Relaxed structures: Cmcm SnSe(010) on P-3m1 Ge2Sb2Te5(0001)

5 cells of SnSe(010) on 6 of Ge2Sb2Te5(0001), with [001] along [11-20]; the film is strained by +3.6% and +0.4% in the plane and −0.6% along its normal. The learned potential PET-MAD placed the film on the substrate, for up to three pairs of terminations. DFT then relaxed up to 6 Å on each side of the interface, with the rest of the substrate held and the rest of the film rigid, and the same atoms of each slab alone.

The interface (24 Ge, 24 Sb, 40 Se, 40 Sn and 60 Te atoms), relaxed in r2SCAN+rVV10:
188
Lattice="4.2433 0 0 0 22.0486 0 0 0 69.12" pbc="T T F"
Te 2.125 1.227 6.862
Te 0.003 4.902 6.862
Te 2.125 8.577 6.862
Te 0.003 12.251 6.862
Te 2.125 15.926 6.862
Te 0.003 19.601 6.862
Sb 0.006 0.004 8.568
Sb 2.127 3.679 8.568
Sb 0.006 7.353 8.568
Sb 2.127 11.028 8.568
Sb 0.006 14.703 8.568
Sb 2.127 18.378 8.568
Te 0.002 2.452 10.583
Te 2.124 6.127 10.583
Te 0.002 9.802 10.583
Te 2.124 13.476 10.583
Te 0.002 17.151 10.583
Te 2.124 20.826 10.583
Ge 2.122 1.225 12.243
Ge 0 4.9 12.243
Ge 2.122 8.575 12.243
Ge 0 12.249 12.243
Ge 2.122 15.924 12.243
Ge 0 19.599 12.243
Te 0 0 13.962
Te 2.122 3.675 13.962
Te 0 7.35 13.962
Te 2.122 11.024 13.962
Te 0 14.699 13.962
Te 2.122 18.374 13.962
Ge 0 2.45 15.681
Ge 2.122 6.125 15.681
Ge 0 9.799 15.681
Ge 2.122 13.474 15.681
Ge 0 17.149 15.681
Ge 2.122 20.824 15.681
Te 2.122 1.225 17.34
Te 0 4.9 17.34
Te 2.122 8.575 17.34
Te 0 12.249 17.34
Te 2.122 15.924 17.34
Te 0 19.599 17.34
Sb 0 0 19.369
Sb 2.122 3.675 19.369
Sb 0 7.35 19.369
Sb 2.122 11.024 19.369
Sb 0 14.699 19.369
Sb 2.122 18.374 19.369
Te 0 2.45 21.072
Te 2.122 6.125 21.072
Te 0 9.799 21.072
Te 2.122 13.474 21.072
Te 0 17.149 21.072
Te 2.122 20.824 21.072
Te 2.122 1.225 24.182
Te 0 4.9 24.182
Te 2.122 8.575 24.182
Te 0 12.249 24.182
Te 2.122 15.924 24.182
Te 0 19.599 24.182
Sb 0 0 25.885
Sb 2.122 3.675 25.885
Sb 0 7.35 25.885
Sb 2.122 11.024 25.885
Sb 0 14.699 25.885
Sb 2.122 18.374 25.885
Te 0 2.45 27.914
Te 2.122 6.125 27.914
Te 0 9.799 27.914
Te 2.122 13.474 27.914
Te 0 17.149 27.914
Te 2.122 20.824 27.914
Ge 2.122 1.225 29.573
Ge 0 4.9 29.573
Ge 2.122 8.575 29.573
Ge 0 12.249 29.573
Ge 2.122 15.924 29.573
Ge 0 19.599 29.573
Te 0 0 31.292
Te 2.122 3.675 31.292
Te 0 7.35 31.292
Te 2.122 11.024 31.292
Te 0 14.699 31.292
Te 2.122 18.374 31.292
Ge 0 2.45 33.011
Ge 2.122 6.125 33.011
Ge 0 9.799 33.011
Ge 2.122 13.474 33.011
Ge 0 17.149 33.011
Ge 2.122 20.824 33.011
Te 2.123 1.21 34.706
Te 4.24 4.89 34.686
Te 2.123 8.569 34.691
Te 0.002 12.238 34.695
Te 2.119 15.911 34.677
Te 0.001 19.589 34.683
Sb 4.238 0.001 36.72
Sb 2.123 3.686 36.695
Sb 4.243 7.368 36.702
Sb 2.122 11.025 36.698
Sb 4.242 14.723 36.675
Sb 2.124 18.388 36.705
Te 4.237 2.445 38.42
Te 2.123 6.127 38.416
Te 0.004 9.776 38.425
Te 2.115 13.479 38.392
Te 0.003 17.149 38.421
Te 2.123 20.787 38.439
Sn 2.227 18.019 41.639
Sn 2.242 0.403 41.738
Sn 2.238 4.747 41.709
Sn 2.23 9.197 41.662
Sn 2.242 13.553 41.829
Se 0.116 6.64 41.897
Se 0.119 15.449 41.912
Se 0.108 19.901 41.887
Se 0.119 2.26 42.044
Se 0.113 11.073 41.953
Se 2.238 8.856 44.341
Se 2.239 17.687 44.329
Se 2.238 0.023 44.403
Se 2.24 4.469 44.418
Se 2.239 13.267 44.526
Sn 0.118 6.992 44.596
Sn 0.119 15.826 44.597
Sn 0.117 20.206 44.601
Sn 0.12 2.615 44.723
Sn 0.119 11.389 44.668
Sn 2.197 2.174 47.582
Sn 2.197 6.584 47.582
Sn 2.197 10.993 47.582
Sn 2.197 15.403 47.582
Sn 2.197 19.813 47.582
Se 0.07 4.38 47.788
Se 0.07 8.79 47.788
Se 0.07 13.2 47.788
Se 0.07 17.61 47.788
Se 0.07 22.019 47.788
Se 2.193 2.177 50.27
Se 2.193 6.587 50.27
Se 2.193 10.997 50.27
Se 2.193 15.406 50.27
Se 2.193 19.816 50.27
Sn 0.074 4.382 50.476
Sn 0.074 8.792 50.476
Sn 0.074 13.202 50.476
Sn 0.074 17.611 50.476
Sn 0.074 22.021 50.476
Sn 2.197 4.379 53.415
Sn 2.197 8.788 53.415
Sn 2.197 13.198 53.415
Sn 2.197 17.608 53.415
Sn 2.197 22.018 53.415
Se 0.07 2.176 53.62
Se 0.07 6.585 53.62
Se 0.07 10.995 53.62
Se 0.07 15.405 53.62
Se 0.07 19.814 53.62
Se 2.193 4.382 56.102
Se 2.193 8.792 56.102
Se 2.193 13.202 56.102
Se 2.193 17.611 56.102
Se 2.193 22.021 56.102
Sn 0.074 2.177 56.308
Sn 0.074 6.587 56.308
Sn 0.074 10.997 56.308
Sn 0.074 15.406 56.308
Sn 0.074 19.816 56.308
Sn 2.174 1.637 59.283
Sn 2.174 6.047 59.283
Sn 2.174 10.456 59.283
Sn 2.174 14.866 59.283
Sn 2.174 19.276 59.283
Se 0.048 4.199 59.533
Se 0.048 8.608 59.533
Se 0.048 13.018 59.533
Se 0.048 17.428 59.533
Se 0.048 21.838 59.533
Se 2.155 2.016 61.973
Se 2.155 6.426 61.973
Se 2.155 10.836 61.973
Se 2.155 15.246 61.973
Se 2.155 19.655 61.973
Sn 0.036 3.871 62.228
Sn 0.036 8.281 62.228
Sn 0.036 12.691 62.228
Sn 0.036 17.1 62.228
Sn 0.036 21.51 62.228

The strained slab of Cmcm SnSe(010) alone (40 Se and 40 Sn atoms), relaxed in r2SCAN+rVV10:
80
Lattice="4.2433 0 0 0 22.0486 0 0 0 33.6" pbc="T T F"
Sn 2.291 0.322 6.552
Sn 2.291 4.731 6.555
Sn 2.291 9.142 6.556
Sn 2.292 13.552 6.554
Sn 2.291 17.962 6.553
Se 0.169 2.188 6.798
Se 0.169 6.597 6.799
Se 0.169 11.008 6.799
Se 0.17 15.419 6.798
Se 0.17 19.828 6.797
Se 2.291 4.4 9.231
Se 2.292 8.811 9.232
Se 2.292 13.221 9.23
Se 2.292 17.631 9.229
Se 2.292 22.04 9.228
Sn 0.17 2.542 9.483
Sn 0.171 6.952 9.484
Sn 0.171 11.362 9.483
Sn 0.171 15.772 9.483
Sn 0.171 20.182 9.482
Sn 2.303 2.047 12.431
Sn 2.303 6.457 12.431
Sn 2.303 10.866 12.431
Sn 2.303 15.276 12.431
Sn 2.303 19.686 12.431
Se 0.176 4.253 12.637
Se 0.176 8.663 12.637
Se 0.176 13.073 12.637
Se 0.176 17.483 12.637
Se 0.176 21.892 12.637
Se 2.299 2.05 15.118
Se 2.299 6.46 15.118
Se 2.299 10.87 15.118
Se 2.299 15.279 15.118
Se 2.299 19.689 15.118
Sn 0.18 4.255 15.324
Sn 0.18 8.665 15.324
Sn 0.18 13.075 15.324
Sn 0.18 17.484 15.324
Sn 0.18 21.894 15.324
Sn 2.303 4.252 18.263
Sn 2.303 8.661 18.263
Sn 2.303 13.071 18.263
Sn 2.303 17.481 18.263
Sn 2.303 21.891 18.263
Se 0.176 2.048 18.469
Se 0.176 6.458 18.469
Se 0.176 10.868 18.469
Se 0.176 15.278 18.469
Se 0.176 19.687 18.469
Se 2.299 4.255 20.951
Se 2.299 8.665 20.951
Se 2.299 13.074 20.951
Se 2.299 17.484 20.951
Se 2.299 21.894 20.951
Sn 0.18 2.05 21.156
Sn 0.18 6.46 21.156
Sn 0.18 10.87 21.156
Sn 0.18 15.279 21.156
Sn 0.18 19.689 21.156
Sn 2.279 1.51 24.132
Sn 2.279 5.919 24.132
Sn 2.279 10.329 24.132
Sn 2.279 14.739 24.132
Sn 2.279 19.149 24.132
Se 0.153 4.072 24.382
Se 0.153 8.481 24.382
Se 0.153 12.891 24.382
Se 0.153 17.301 24.382
Se 0.153 21.71 24.382
Se 2.261 1.889 26.822
Se 2.261 6.299 26.822
Se 2.261 10.709 26.822
Se 2.261 15.118 26.822
Se 2.261 19.528 26.822
Sn 0.142 3.744 27.077
Sn 0.142 8.154 27.077
Sn 0.142 12.564 27.077
Sn 0.142 16.973 27.077
Sn 0.142 21.383 27.077
